Relaxed structures from a DFT study of an adatom of F on free-standing monolayer phosphorene

They can include metastable forms and reference structures, such as a clean host or a free molecule. Learned potentials proposed many of the starting structures, and made any amorphous part.

A slab (FP144, charge +2, net moment 1 μB), relaxed in r2SCAN+rVV10:
145
Lattice="19.7268 0 0 0 27.5215 0 0 0 18" pbc="T T F"
P 1.645 2.709 7.408
P 4.932 2.707 7.405
P 8.22 2.707 7.405
P 11.508 2.71 7.408
P 14.799 2.749 7.382
P 18.08 2.749 7.383
P 0.016 4.202 7.401
P 3.29 4.176 7.412
P 6.576 4.174 7.411
P 9.863 4.176 7.412
P 13.136 4.203 7.401
P 16.44 4.224 7.394
P 1.644 7.308 7.434
P 4.931 7.302 7.434
P 8.221 7.302 7.434
P 11.508 7.308 7.434
P 14.794 7.315 7.438
P 18.085 7.315 7.438
P 0.004 8.782 7.444
P 3.29 8.772 7.447
P 6.576 8.766 7.447
P 9.862 8.772 7.446
P 13.148 8.781 7.444
P 16.44 8.783 7.44
P 1.647 21.038 7.439
P 4.932 21.05 7.438
P 8.22 21.05 7.437
P 11.505 21.038 7.438
P 14.796 21.03 7.445
P 18.083 21.03 7.446
P -0.002 22.501 7.439
P 3.285 22.513 7.429
P 6.576 22.515 7.428
P 9.867 22.513 7.429
P 13.154 22.501 7.437
P 16.44 22.5 7.447
P 1.647 25.631 7.417
P 4.932 25.639 7.411
P 8.22 25.639 7.411
P 11.505 25.631 7.416
P 14.766 25.601 7.442
P 18.113 25.601 7.443
P 16.44 27.02 7.407
P 0.003 27.104 7.402
P 3.287 27.106 7.408
P 6.576 27.107 7.405
P 9.865 27.106 7.407
P 13.15 27.104 7.401
P 1.644 11.885 7.469
P 4.932 11.885 7.468
P 8.221 11.885 7.467
P 11.508 11.885 7.468
P 14.796 11.886 7.469
P 18.084 11.886 7.469
P 6.576 13.348 7.472
P 0.001 13.354 7.473
P 3.288 13.35 7.472
P 9.864 13.351 7.472
P 13.152 13.354 7.472
P 16.44 13.355 7.472
P 1.644 16.458 7.469
P 4.932 16.462 7.467
P 8.22 16.462 7.467
P 11.508 16.458 7.467
P 14.796 16.457 7.47
P 18.083 16.457 7.471
P 0 17.926 7.465
P 3.288 17.926 7.46
P 6.576 17.926 7.458
P 9.865 17.926 7.459
P 13.153 17.926 7.463
P 16.44 17.926 7.469
P 16.44 0.629 9.298
P 0.017 0.399 9.496
P 3.292 0.41 9.501
P 6.576 0.414 9.498
P 9.861 0.41 9.5
P 13.135 0.399 9.495
P 1.651 1.884 9.504
P 4.934 1.881 9.498
P 8.219 1.881 9.498
P 11.501 1.884 9.503
P 14.718 1.958 9.507
P 18.161 1.958 9.508
P 0 5.007 9.498
P 3.288 4.992 9.51
P 6.576 4.99 9.508
P 9.865 4.992 9.509
P 13.152 5.007 9.498
P 16.439 5.016 9.494
P 1.65 6.467 9.52
P 4.933 6.456 9.519
P 8.219 6.456 9.518
P 11.502 6.467 9.52
P 14.792 6.481 9.523
P 18.087 6.481 9.523
P 0.001 9.584 9.543
P 3.288 9.582 9.545
P 6.576 9.581 9.545
P 9.865 9.582 9.545
P 13.151 9.584 9.543
P 16.439 9.585 9.539
P 3.291 18.765 9.546
P 6.576 18.77 9.544
P 9.862 18.765 9.545
P 1.645 20.23 9.537
P 4.932 20.234 9.535
P 8.221 20.234 9.535
P 11.507 20.23 9.536
P 14.795 20.224 9.542
P 18.084 20.224 9.543
P 0.016 23.323 9.53
P 13.137 23.323 9.529
P 16.439 23.321 9.539
P 3.292 23.352 9.516
P 6.576 23.356 9.514
P 9.861 23.352 9.516
P 1.643 24.813 9.515
P 4.933 24.822 9.507
P 8.22 24.821 9.508
P 11.51 24.813 9.514
P 14.785 24.783 9.536
P 18.094 24.783 9.536
P 4.933 11.046 9.555
P 8.22 11.046 9.554
P 1.646 11.052 9.557
P 11.506 11.052 9.556
P 14.795 11.054 9.556
P 18.084 11.054 9.556
P 0.001 14.172 9.566
P 3.289 14.175 9.565
P 6.576 14.176 9.564
P 9.864 14.175 9.564
P 13.151 14.172 9.564
P 16.439 14.172 9.565
P 1.644 15.642 9.563
P 4.932 15.641 9.562
P 8.22 15.641 9.562
P 11.508 15.642 9.562
P 14.795 15.642 9.564
P 18.083 15.642 9.565
P 0.004 18.757 9.552
P 13.148 18.757 9.551
P 16.439 18.754 9.557
F 16.439 27.294 10.618

A slab (FP144, charge +1), relaxed in r2SCAN+rVV10:
145
Lattice="19.7268 0 0 0 27.5215 0 0 0 18" pbc="T T F"
P 1.641 2.746 7.372
P 4.934 2.706 7.398
P 8.221 2.7 7.396
P 11.507 2.7 7.395
P 14.793 2.705 7.398
P 18.086 2.745 7.372
P 0 4.219 7.378
P 3.305 4.199 7.385
P 6.58 4.174 7.396
P 9.864 4.174 7.394
P 13.148 4.175 7.396
P 16.423 4.198 7.384
P 1.647 7.316 7.42
P 4.934 7.307 7.416
P 8.22 7.299 7.416
P 11.508 7.299 7.416
P 14.793 7.307 7.415
P 18.081 7.316 7.42
P 0.001 8.783 7.421
P 3.293 8.782 7.425
P 6.58 8.774 7.427
P 9.864 8.77 7.428
P 13.147 8.774 7.427
P 16.434 8.782 7.425
P 4.937 25.626 7.431
P 8.221 25.631 7.427
P 11.506 25.631 7.427
P 14.79 25.626 7.432
P 0 27.014 7.417
P 3.292 27.099 7.409
P 6.577 27.103 7.415
P 9.864 27.105 7.413
P 13.151 27.103 7.416
P 16.435 27.099 7.409
P 1.645 11.893 7.466
P 4.934 11.891 7.465
P 8.22 11.888 7.464
P 11.507 11.888 7.464
P 14.793 11.89 7.465
P 18.082 11.893 7.466
P 0 13.361 7.477
P 3.29 13.36 7.478
P 6.578 13.359 7.477
P 9.863 13.358 7.477
P 13.149 13.359 7.477
P 16.437 13.36 7.477
P 1.644 16.463 7.497
P 4.934 16.464 7.494
P 8.221 16.465 7.493
P 11.506 16.465 7.494
P 14.793 16.464 7.494
P 18.082 16.464 7.496
P 0 17.931 7.502
P 3.289 17.932 7.498
P 6.577 17.934 7.494
P 9.863 17.936 7.493
P 13.149 17.934 7.494
P 16.438 17.932 7.499
P 1.644 21.03 7.48
P 4.937 21.037 7.474
P 8.221 21.046 7.472
P 11.506 21.047 7.473
P 14.79 21.037 7.474
P 18.082 21.03 7.48
P 0 22.498 7.478
P 3.287 22.499 7.471
P 6.575 22.514 7.462
P 9.863 22.518 7.462
P 13.152 22.514 7.463
P 16.439 22.5 7.471
P 1.674 25.597 7.458
P 18.053 25.597 7.457
P 0 0.636 9.299
P 3.306 0.405 9.496
P 6.581 0.415 9.503
P 9.864 0.417 9.501
P 13.147 0.415 9.503
P 16.421 0.406 9.497
P 4.94 1.892 9.496
P 8.222 1.89 9.493
P 11.505 1.89 9.492
P 14.787 1.892 9.496
P 1.722 1.963 9.5
P 18.005 1.963 9.5
P 0 5.018 9.474
P 3.289 5.008 9.479
P 6.577 4.992 9.49
P 9.864 4.988 9.489
P 13.151 4.992 9.49
P 16.438 5.008 9.477
P 1.648 6.48 9.504
P 4.94 6.469 9.5
P 8.222 6.46 9.5
P 11.506 6.46 9.501
P 14.788 6.469 9.5
P 18.079 6.48 9.503
P 0 9.581 9.521
P 3.29 9.58 9.525
P 6.577 9.575 9.527
P 9.864 9.572 9.527
P 13.15 9.575 9.526
P 16.437 9.58 9.524
P 1.645 11.049 9.546
P 4.935 11.047 9.546
P 8.221 11.044 9.545
P 11.506 11.044 9.545
P 14.792 11.047 9.546
P 18.082 11.049 9.546
P 6.58 23.358 9.545
P 9.863 23.36 9.545
P 13.146 23.358 9.546
P 4.932 24.821 9.533
P 8.221 24.832 9.527
P 11.506 24.832 9.528
P 14.795 24.821 9.534
P 0 14.165 9.573
P 3.29 14.166 9.574
P 6.577 14.166 9.573
P 9.863 14.166 9.574
P 13.149 14.166 9.573
P 16.437 14.166 9.573
P 1.645 15.635 9.583
P 4.934 15.637 9.581
P 8.22 15.638 9.581
P 11.506 15.638 9.581
P 14.793 15.637 9.581
P 18.082 15.635 9.583
P 0 18.756 9.59
P 3.292 18.758 9.586
P 6.58 18.764 9.582
P 9.863 18.768 9.58
P 13.147 18.764 9.581
P 16.434 18.758 9.586
P 1.645 20.224 9.576
P 4.934 20.232 9.571
P 8.22 20.238 9.569
P 11.506 20.238 9.57
P 14.792 20.232 9.571
P 18.081 20.224 9.576
P 0 23.328 9.566
P 3.304 23.331 9.558
P 16.423 23.331 9.558
P 1.655 24.79 9.554
P 18.072 24.79 9.554
F 0 27.31 10.628

A slab (FP144, charge +1, net moment 2 μB), relaxed in r2SCAN+rVV10:
145
Lattice="19.7268 0 0 0 27.5215 0 0 0 18" pbc="T T F"
P 0.001 26.986 7.474
P 4.929 2.734 7.645
P 14.798 2.734 7.643
P 3.311 4.23 7.638
P 16.417 4.231 7.637
P 1.645 11.876 7.642
P 4.934 11.877 7.649
P 14.794 11.877 7.647
P 18.082 11.876 7.642
P 0.001 13.344 7.627
P 3.289 13.344 7.632
P 6.577 13.344 7.641
P 9.863 13.346 7.644
P 13.15 13.344 7.639
P 16.438 13.344 7.631
P 1.645 16.453 7.605
P 4.934 16.454 7.612
P 8.221 16.454 7.618
P 11.506 16.454 7.616
P 14.794 16.453 7.608
P 18.083 16.453 7.603
P 0.001 17.922 7.595
P 3.29 17.922 7.599
P 6.578 17.921 7.606
P 9.863 17.921 7.607
P 13.149 17.921 7.603
P 16.438 17.922 7.596
P 1.645 21.032 7.593
P 4.939 21.032 7.595
P 8.221 21.044 7.6
P 11.506 21.044 7.598
P 14.788 21.032 7.59
P 18.083 21.032 7.591
P 0.001 22.503 7.602
P 3.292 22.499 7.594
P 6.575 22.508 7.6
P 9.863 22.511 7.6
P 13.152 22.508 7.596
P 16.435 22.499 7.59
P 1.674 25.561 7.621
P 4.93 25.636 7.62
P 8.22 25.639 7.608
P 11.507 25.639 7.607
P 14.797 25.635 7.616
P 18.054 25.561 7.619
P 3.274 27.088 7.629
P 6.574 27.105 7.615
P 9.863 27.106 7.622
P 13.154 27.105 7.612
P 16.454 27.087 7.626
P 1.649 2.747 7.669
P 8.222 2.728 7.653
P 11.505 2.728 7.653
P 18.078 2.748 7.668
P 0.001 4.208 7.691
P 6.577 4.189 7.668
P 9.863 4.194 7.664
P 13.149 4.19 7.666
P 1.645 7.307 7.666
P 4.939 7.311 7.672
P 8.22 7.308 7.676
P 11.507 7.308 7.676
P 14.788 7.311 7.671
P 18.082 7.308 7.666
P 0.001 8.776 7.658
P 3.292 8.774 7.664
P 6.581 8.779 7.671
P 9.863 8.772 7.677
P 13.146 8.779 7.67
P 16.436 8.775 7.663
P 8.221 11.879 7.657
P 11.506 11.879 7.656
P 0 0.747 9.285
P 3.304 0.402 9.729
P 6.585 0.409 9.704
P 9.864 0.402 9.718
P 13.143 0.408 9.702
P 16.423 0.399 9.727
P 4.937 1.87 9.725
P 8.229 1.87 9.73
P 11.499 1.87 9.73
P 14.791 1.869 9.722
P 3.297 5.025 9.735
P 16.43 5.026 9.733
P 0 9.602 9.746
P 1.644 11.072 9.74
P 4.931 11.073 9.748
P 14.797 11.072 9.746
P 18.083 11.072 9.74
P 0 14.18 9.713
P 3.286 14.181 9.718
P 6.574 14.183 9.726
P 9.864 14.184 9.729
P 13.154 14.183 9.724
P 16.441 14.181 9.716
P 1.643 15.649 9.703
P 4.929 15.649 9.71
P 8.219 15.649 9.716
P 11.509 15.649 9.714
P 14.798 15.65 9.707
P 18.084 15.65 9.701
P 0 18.747 9.686
P 3.289 18.749 9.688
P 16.438 18.748 9.686
P 6.578 18.751 9.695
P 9.864 18.756 9.695
P 13.15 18.751 9.691
P 1.644 20.215 9.685
P 4.933 20.216 9.688
P 8.219 20.22 9.692
P 11.509 20.22 9.689
P 14.795 20.216 9.684
P 18.082 20.215 9.683
P -0.001 23.295 9.704
P 3.3 23.303 9.691
P 6.579 23.332 9.693
P 9.864 23.339 9.691
P 13.149 23.332 9.689
P 16.427 23.304 9.687
P 1.651 24.763 9.714
P 4.928 24.79 9.704
P 8.219 24.803 9.695
P 11.509 24.803 9.694
P 14.799 24.791 9.7
P 18.076 24.764 9.714
P 1.755 1.955 9.77
P 17.97 1.954 9.768
P 0 5.037 9.769
P 6.574 5.013 9.761
P 9.864 5.009 9.759
P 13.153 5.013 9.76
P 1.655 6.498 9.761
P 4.942 6.495 9.766
P 8.221 6.476 9.766
P 11.507 6.476 9.765
P 14.785 6.496 9.765
P 18.072 6.499 9.761
P 3.288 9.603 9.752
P 6.576 9.606 9.76
P 9.864 9.606 9.765
P 13.151 9.606 9.758
P 16.439 9.603 9.751
P 8.22 11.073 9.756
P 11.507 11.073 9.754
F 0 27.246 10.526

A slab (FP144, net moment 1 μB), relaxed in r2SCAN+rVV10:
145
Lattice="19.7268 0 0 0 27.5215 0 0 0 18" pbc="T T F"
P 1.64 25.645 7.048
P 18.087 25.645 7.048
P 0 27.083 7.009
P 4.934 2.689 7.109
P 8.219 2.703 7.089
P 11.508 2.703 7.089
P 14.793 2.689 7.109
P 0 4.132 7.126
P 3.274 4.139 7.12
P 16.453 4.139 7.12
P 6.57 4.168 7.096
P 9.863 4.174 7.089
P 13.157 4.168 7.096
P 1.644 7.28 7.11
P 4.93 7.286 7.097
P 8.219 7.29 7.094
P 11.508 7.29 7.094
P 14.797 7.286 7.097
P 18.083 7.28 7.11
P 0 8.75 7.107
P 3.284 8.753 7.105
P 6.573 8.759 7.099
P 9.864 8.761 7.098
P 13.154 8.759 7.099
P 16.443 8.753 7.105
P 1.644 11.886 7.122
P 4.931 11.887 7.121
P 8.219 11.887 7.12
P 11.508 11.887 7.12
P 14.796 11.887 7.121
P 18.083 11.886 7.122
P 0 13.356 7.134
P 3.287 13.356 7.134
P 6.575 13.357 7.133
P 9.864 13.357 7.133
P 13.152 13.357 7.133
P 16.44 13.356 7.134
P 8.217 21.048 7.149
P 11.51 21.048 7.149
P 0 22.532 7.146
P 3.284 22.53 7.142
P 6.574 22.52 7.137
P 9.863 22.515 7.135
P 13.153 22.52 7.137
P 16.442 22.53 7.142
P 4.931 25.643 7.094
P 8.221 25.629 7.101
P 11.506 25.629 7.101
P 14.796 25.643 7.094
P 3.287 27.117 7.086
P 6.582 27.105 7.092
P 9.863 27.099 7.091
P 13.145 27.105 7.092
P 16.439 27.117 7.086
P 1.631 2.654 7.155
P 18.096 2.654 7.155
P 1.643 16.477 7.157
P 4.93 16.476 7.156
P 8.218 16.475 7.155
P 11.509 16.476 7.155
P 14.797 16.476 7.156
P 18.084 16.477 7.157
P 0 17.946 7.164
P 3.287 17.946 7.163
P 6.574 17.945 7.161
P 9.864 17.944 7.16
P 13.153 17.945 7.161
P 16.44 17.946 7.163
P 1.64 21.064 7.153
P 4.924 21.056 7.155
P 14.803 21.056 7.155
P 18.086 21.064 7.153
P 3.303 0.386 9.191
P 6.59 0.401 9.183
P 9.863 0.41 9.178
P 13.137 0.401 9.183
P 16.424 0.386 9.191
P 4.942 1.86 9.194
P 8.223 1.879 9.178
P 11.504 1.879 9.178
P 14.785 1.86 9.194
P 0 4.985 9.202
P 3.291 4.987 9.199
P 6.577 4.992 9.184
P 9.863 4.994 9.179
P 13.15 4.992 9.184
P 16.436 4.987 9.199
P 1.645 6.454 9.199
P 4.932 6.459 9.185
P 8.22 6.463 9.182
P 11.507 6.463 9.182
P 14.795 6.459 9.185
P 18.082 6.454 9.199
P 0 9.575 9.196
P 3.288 9.575 9.195
P 6.575 9.575 9.192
P 9.864 9.575 9.191
P 13.152 9.575 9.192
P 16.439 9.575 9.195
P 1.644 11.044 9.204
P 4.931 11.045 9.203
P 8.219 11.044 9.202
P 11.508 11.044 9.202
P 14.796 11.045 9.203
P 18.083 11.044 9.204
P 0 14.167 9.229
P 3.287 14.167 9.229
P 6.575 14.167 9.228
P 9.864 14.167 9.228
P 13.152 14.167 9.228
P 16.44 14.167 9.229
P 1.644 15.637 9.24
P 4.931 15.637 9.24
P 8.219 15.637 9.239
P 11.508 15.637 9.239
P 14.796 15.637 9.24
P 18.083 15.637 9.24
P 9.863 18.769 9.249
P 1.643 20.244 9.246
P 4.93 20.242 9.248
P 8.219 20.239 9.243
P 11.508 20.239 9.243
P 14.797 20.242 9.248
P 18.084 20.244 9.246
P 0 23.402 9.227
P 3.274 23.392 9.219
P 6.57 23.366 9.215
P 9.863 23.357 9.216
P 13.157 23.366 9.215
P 16.453 23.392 9.219
P 4.933 24.844 9.192
P 8.22 24.828 9.199
P 11.506 24.828 9.199
P 14.794 24.844 9.193
P 1.635 24.871 9.167
P 18.092 24.871 9.167
P 1.686 1.883 9.26
P 18.041 1.883 9.26
P 0 18.774 9.253
P 3.285 18.772 9.252
P 6.574 18.77 9.25
P 13.153 18.77 9.25
P 16.442 18.772 9.252
P 0 0.42 9.351
F 0 0.323 10.991

A slab (FP144, net moment 1 μB), relaxed in r2SCAN+rVV10:
145
Lattice="19.7268 0 0 0 27.5215 0 0 0 18" pbc="T T F"
P 18.083 2.836 7.474
P 1.63 2.735 7.62
P 4.93 2.716 7.599
P 8.22 2.715 7.603
P 11.51 2.716 7.599
P 14.809 2.735 7.62
P 3.287 4.189 7.616
P 6.576 4.186 7.6
P 9.864 4.186 7.6
P 13.153 4.189 7.616
P 0.029 4.261 7.625
P 16.41 4.261 7.625
P 1.648 7.324 7.621
P 4.931 7.314 7.617
P 8.22 7.31 7.614
P 11.509 7.314 7.617
P 14.792 7.324 7.621
P 18.083 7.32 7.635
P 0 8.79 7.633
P 3.294 8.792 7.626
P 6.577 8.781 7.625
P 9.863 8.781 7.625
P 13.145 8.792 7.626
P 16.439 8.791 7.633
P 1.645 11.893 7.647
P 4.933 11.894 7.645
P 8.22 11.893 7.643
P 11.506 11.894 7.645
P 14.795 11.893 7.647
P 18.083 11.893 7.649
P 1.665 25.587 7.619
P 4.934 25.625 7.639
P 8.22 25.621 7.631
P 11.506 25.625 7.639
P 14.775 25.587 7.619
P 3.285 27.084 7.621
P 6.578 27.092 7.623
P 9.862 27.092 7.623
P 13.155 27.085 7.622
P 0 13.362 7.655
P 3.289 13.363 7.654
P 6.577 13.363 7.653
P 9.863 13.363 7.653
P 13.151 13.362 7.654
P 16.439 13.362 7.655
P 1.645 16.465 7.667
P 4.933 16.464 7.666
P 8.22 16.462 7.665
P 11.507 16.464 7.666
P 14.795 16.465 7.667
P 18.083 16.466 7.667
P 0.001 17.934 7.67
P 3.289 17.933 7.669
P 6.577 17.932 7.668
P 9.863 17.932 7.668
P 13.151 17.933 7.669
P 16.439 17.934 7.67
P 1.647 21.036 7.665
P 4.936 21.031 7.663
P 8.22 21.036 7.665
P 11.503 21.031 7.663
P 14.793 21.036 7.665
P 18.083 21.035 7.664
P 0.001 22.504 7.664
P 3.295 22.501 7.661
P 6.576 22.505 7.656
P 9.863 22.505 7.656
P 13.145 22.501 7.661
P 16.439 22.504 7.664
P 18.083 25.611 7.677
P 0.005 27.071 7.655
P 16.434 27.071 7.656
P 18.083 1.546 9.277
P 3.296 0.421 9.702
P 6.586 0.419 9.701
P 9.853 0.419 9.701
P 13.144 0.421 9.702
P 1.664 1.893 9.714
P 4.944 1.885 9.683
P 8.22 1.892 9.693
P 11.496 1.884 9.683
P 14.775 1.893 9.715
P 0.009 5.044 9.724
P 3.289 5.017 9.705
P 6.576 5.004 9.692
P 9.863 5.004 9.692
P 13.151 5.017 9.705
P 16.43 5.044 9.723
P 1.659 6.504 9.709
P 4.938 6.478 9.702
P 8.22 6.472 9.698
P 11.502 6.478 9.702
P 14.78 6.504 9.709
P 18.083 6.511 9.729
P 0.002 9.598 9.727
P 3.292 9.595 9.722
P 6.577 9.59 9.72
P 9.863 9.59 9.72
P 13.148 9.595 9.722
P 16.438 9.598 9.727
P 1.648 11.065 9.733
P 4.936 11.063 9.731
P 8.22 11.059 9.728
P 11.503 11.063 9.731
P 14.792 11.065 9.733
P 18.083 11.066 9.736
P 0.001 14.171 9.75
P 3.289 14.171 9.748
P 6.576 14.17 9.748
P 9.863 14.17 9.748
P 13.151 14.171 9.749
P 16.439 14.171 9.75
P 3.302 23.324 9.749
P 6.579 23.342 9.74
P 9.861 23.342 9.74
P 13.138 23.324 9.749
P 1.657 24.795 9.715
P 4.934 24.809 9.733
P 8.22 24.813 9.726
P 11.506 24.809 9.733
P 14.783 24.795 9.715
P 0.114 0.339 9.755
P 16.326 0.339 9.756
P 1.645 15.64 9.755
P 4.933 15.64 9.754
P 8.22 15.64 9.754
P 11.507 15.64 9.754
P 14.795 15.641 9.755
P 18.083 15.641 9.755
P 6.578 18.749 9.76
P 9.862 18.749 9.76
P 0.002 18.753 9.761
P 3.29 18.751 9.759
P 13.15 18.751 9.759
P 16.438 18.753 9.761
P 1.647 20.222 9.757
P 4.935 20.22 9.756
P 8.22 20.221 9.758
P 11.505 20.22 9.756
P 14.793 20.222 9.757
P 18.083 20.222 9.756
P 0.013 23.324 9.751
P 16.427 23.324 9.751
P 18.083 24.784 9.755
F 18.084 2.562 10.526

A slab (FP144, net moment 1 μB), relaxed in r2SCAN+rVV10:
145
Lattice="19.7268 0 0 0 27.5215 0 0 0 18" pbc="T T F"
P 1.64 25.657 7.033
P 18.088 25.657 7.031
P 0 27.095 7.005
P 4.933 2.695 7.117
P 8.219 2.709 7.094
P 11.508 2.709 7.094
P 14.794 2.695 7.115
P 0 4.137 7.141
P 3.273 4.144 7.133
P 16.454 4.145 7.132
P 6.569 4.173 7.105
P 9.863 4.179 7.096
P 13.158 4.173 7.104
P 1.643 7.277 7.115
P 4.929 7.283 7.1
P 8.218 7.288 7.094
P 11.509 7.288 7.093
P 14.798 7.283 7.099
P 18.084 7.277 7.115
P 0 8.747 7.104
P 3.283 8.75 7.1
P 6.572 8.756 7.091
P 9.863 8.757 7.088
P 13.155 8.756 7.091
P 16.444 8.75 7.099
P 1.643 11.882 7.095
P 4.93 11.882 7.091
P 8.219 11.883 7.087
P 11.508 11.883 7.086
P 14.797 11.882 7.09
P 18.084 11.882 7.095
P 0 13.352 7.096
P 3.286 13.352 7.095
P 6.574 13.353 7.09
P 9.863 13.353 7.088
P 13.153 13.353 7.089
P 16.441 13.352 7.094
P 1.643 16.479 7.104
P 4.929 16.477 7.1
P 8.218 16.477 7.096
P 11.509 16.477 7.096
P 14.798 16.477 7.099
P 18.084 16.479 7.103
P 0 17.948 7.11
P 3.286 17.948 7.107
P 6.573 17.947 7.101
P 9.863 17.946 7.098
P 13.154 17.947 7.1
P 16.441 17.948 7.106
P 1.64 21.072 7.107
P 4.924 21.065 7.106
P 8.216 21.057 7.096
P 11.51 21.057 7.095
P 14.803 21.064 7.105
P 18.087 21.072 7.106
P 0 22.541 7.108
P 3.284 22.538 7.103
P 6.573 22.529 7.094
P 9.863 22.524 7.09
P 13.154 22.528 7.093
P 16.443 22.538 7.102
P 8.22 25.64 7.08
P 11.507 25.64 7.079
P 4.93 25.654 7.076
P 14.797 25.654 7.074
P 3.287 27.128 7.08
P 6.581 27.116 7.083
P 9.863 27.11 7.08
P 13.145 27.115 7.081
P 16.44 27.128 7.078
P 1.631 2.659 7.165
P 18.096 2.66 7.164
P 1.635 24.867 9.145
P 18.091 24.867 9.144
P 3.304 0.384 9.19
P 6.591 0.399 9.179
P 9.864 0.408 9.171
P 13.137 0.399 9.177
P 16.423 0.384 9.188
P 4.943 1.859 9.2
P 8.224 1.877 9.18
P 11.504 1.877 9.179
P 14.784 1.859 9.198
P 0 4.992 9.217
P 3.292 4.993 9.212
P 6.578 4.998 9.193
P 9.864 5 9.186
P 13.149 4.998 9.192
P 16.435 4.993 9.211
P 1.645 6.461 9.208
P 4.932 6.466 9.191
P 8.22 6.47 9.185
P 11.507 6.47 9.185
P 14.794 6.466 9.19
P 18.081 6.461 9.208
P 0 9.586 9.187
P 3.288 9.586 9.185
P 6.576 9.586 9.178
P 9.864 9.586 9.175
P 13.151 9.586 9.177
P 16.438 9.586 9.184
P 1.644 11.055 9.184
P 4.932 11.056 9.179
P 8.22 11.056 9.175
P 11.508 11.056 9.174
P 14.795 11.056 9.178
P 18.083 11.055 9.183
P 0 14.176 9.186
P 3.288 14.175 9.185
P 6.576 14.175 9.18
P 9.864 14.175 9.178
P 13.151 14.175 9.179
P 16.439 14.175 9.184
P 1.644 15.645 9.189
P 4.932 15.645 9.186
P 8.22 15.645 9.182
P 11.507 15.645 9.182
P 14.795 15.645 9.185
P 18.083 15.645 9.189
P 0 18.774 9.2
P 3.286 18.772 9.197
P 6.575 18.77 9.191
P 9.864 18.769 9.188
P 13.153 18.77 9.19
P 16.441 18.772 9.196
P 1.643 20.243 9.197
P 4.931 20.241 9.195
P 8.219 20.239 9.187
P 11.508 20.239 9.186
P 14.796 20.242 9.194
P 18.083 20.244 9.196
P 0 23.398 9.194
P 3.274 23.388 9.186
P 6.571 23.361 9.178
P 9.864 23.352 9.176
P 13.156 23.361 9.177
P 16.452 23.388 9.184
P 4.934 24.839 9.168
P 8.221 24.824 9.172
P 11.506 24.824 9.171
P 14.793 24.839 9.166
P 1.686 1.881 9.268
P 18.04 1.881 9.267
P 0 0.419 9.354
F -0.001 0.314 10.995

A slab (FP144, net moment 1 μB), relaxed in r2SCAN+rVV10:
145
Lattice="19.7268 0 0 0 27.5215 0 0 0 18" pbc="T T F"
P 0 26.985 7.474
P 1.649 2.738 7.65
P 4.928 2.724 7.615
P 8.221 2.717 7.615
P 11.505 2.717 7.614
P 14.799 2.724 7.614
P 18.079 2.738 7.65
P 3.308 4.221 7.601
P 6.577 4.183 7.62
P 9.863 4.187 7.61
P 13.15 4.183 7.619
P 16.419 4.221 7.6
P 1.644 7.3 7.609
P 4.938 7.303 7.606
P 8.22 7.3 7.599
P 11.507 7.3 7.599
P 14.789 7.303 7.605
P 18.083 7.3 7.609
P 0 8.77 7.591
P 3.291 8.769 7.592
P 6.58 8.773 7.589
P 9.863 8.768 7.59
P 13.147 8.773 7.588
P 16.437 8.769 7.591
P 1.645 11.88 7.571
P 4.932 11.88 7.569
P 8.221 11.882 7.568
P 11.506 11.882 7.568
P 14.795 11.88 7.569
P 18.083 11.88 7.571
P 0 13.349 7.564
P 3.288 13.35 7.564
P 16.439 13.35 7.563
P 6.576 13.351 7.562
P 9.863 13.353 7.561
P 13.151 13.351 7.562
P 1.644 16.463 7.562
P 4.932 16.463 7.56
P 8.22 16.462 7.558
P 11.507 16.462 7.558
P 14.795 16.463 7.56
P 18.083 16.463 7.562
P 0 17.933 7.568
P 3.288 17.932 7.566
P 6.577 17.932 7.563
P 9.864 17.933 7.561
P 13.15 17.932 7.563
P 16.439 17.933 7.566
P 1.644 21.039 7.588
P 4.938 21.037 7.58
P 8.22 21.048 7.578
P 11.507 21.048 7.578
P 14.79 21.038 7.58
P 18.083 21.039 7.587
P 0 22.509 7.608
P 3.291 22.504 7.593
P 6.575 22.515 7.587
P 9.864 22.519 7.584
P 13.153 22.515 7.587
P 16.436 22.505 7.592
P 1.673 25.56 7.622
P 4.931 25.631 7.613
P 8.22 25.634 7.596
P 11.507 25.634 7.596
P 14.797 25.631 7.613
P 18.054 25.56 7.622
P 3.274 27.085 7.622
P 6.573 27.104 7.6
P 9.864 27.105 7.603
P 13.154 27.103 7.6
P 16.453 27.085 7.622
P 0 4.198 7.66
P 0 0.75 9.278
P 9.864 14.174 9.65
P 8.22 15.643 9.649
P 11.507 15.643 9.648
P 14.795 15.643 9.65
P 3.308 0.405 9.717
P 6.587 0.413 9.685
P 9.864 0.406 9.694
P 13.14 0.413 9.684
P 16.418 0.405 9.717
P 4.94 1.878 9.7
P 8.23 1.88 9.698
P 11.497 1.88 9.697
P 14.787 1.878 9.699
P 0 5.046 9.729
P 3.301 5.034 9.688
P 6.578 5.02 9.705
P 9.864 5.015 9.697
P 13.15 5.02 9.704
P 16.426 5.035 9.688
P 1.656 6.506 9.707
P 4.946 6.505 9.704
P 8.223 6.487 9.693
P 11.505 6.487 9.693
P 14.781 6.505 9.703
P 18.071 6.506 9.707
P 0 9.605 9.674
P 3.29 9.604 9.675
P 6.579 9.606 9.673
P 9.864 9.605 9.674
P 13.148 9.606 9.673
P 16.437 9.604 9.674
P 1.645 11.073 9.666
P 4.934 11.074 9.664
P 8.222 11.076 9.664
P 11.505 11.076 9.663
P 14.793 11.074 9.664
P 18.082 11.073 9.666
P 0 14.173 9.652
P 3.289 14.173 9.652
P 6.577 14.174 9.651
P 13.151 14.174 9.65
P 16.438 14.173 9.652
P 1.644 15.642 9.652
P 4.933 15.643 9.65
P 18.083 15.642 9.651
P 0 18.739 9.664
P 3.292 18.74 9.661
P 6.58 18.742 9.658
P 9.864 18.746 9.654
P 13.147 18.742 9.657
P 16.436 18.74 9.66
P 1.646 20.207 9.672
P 4.936 20.21 9.666
P 8.221 20.215 9.663
P 11.507 20.215 9.663
P 14.791 20.21 9.666
P 18.081 20.207 9.672
P 0 23.298 9.709
P 3.303 23.304 9.69
P 6.582 23.329 9.681
P 9.864 23.335 9.677
P 13.145 23.329 9.681
P 16.424 23.304 9.689
P 1.653 24.765 9.715
P 4.933 24.792 9.697
P 8.22 24.805 9.683
P 11.507 24.805 9.683
P 14.795 24.792 9.697
P 18.074 24.766 9.716
P 1.757 1.958 9.754
P 17.969 1.958 9.755
F 0 27.254 10.526
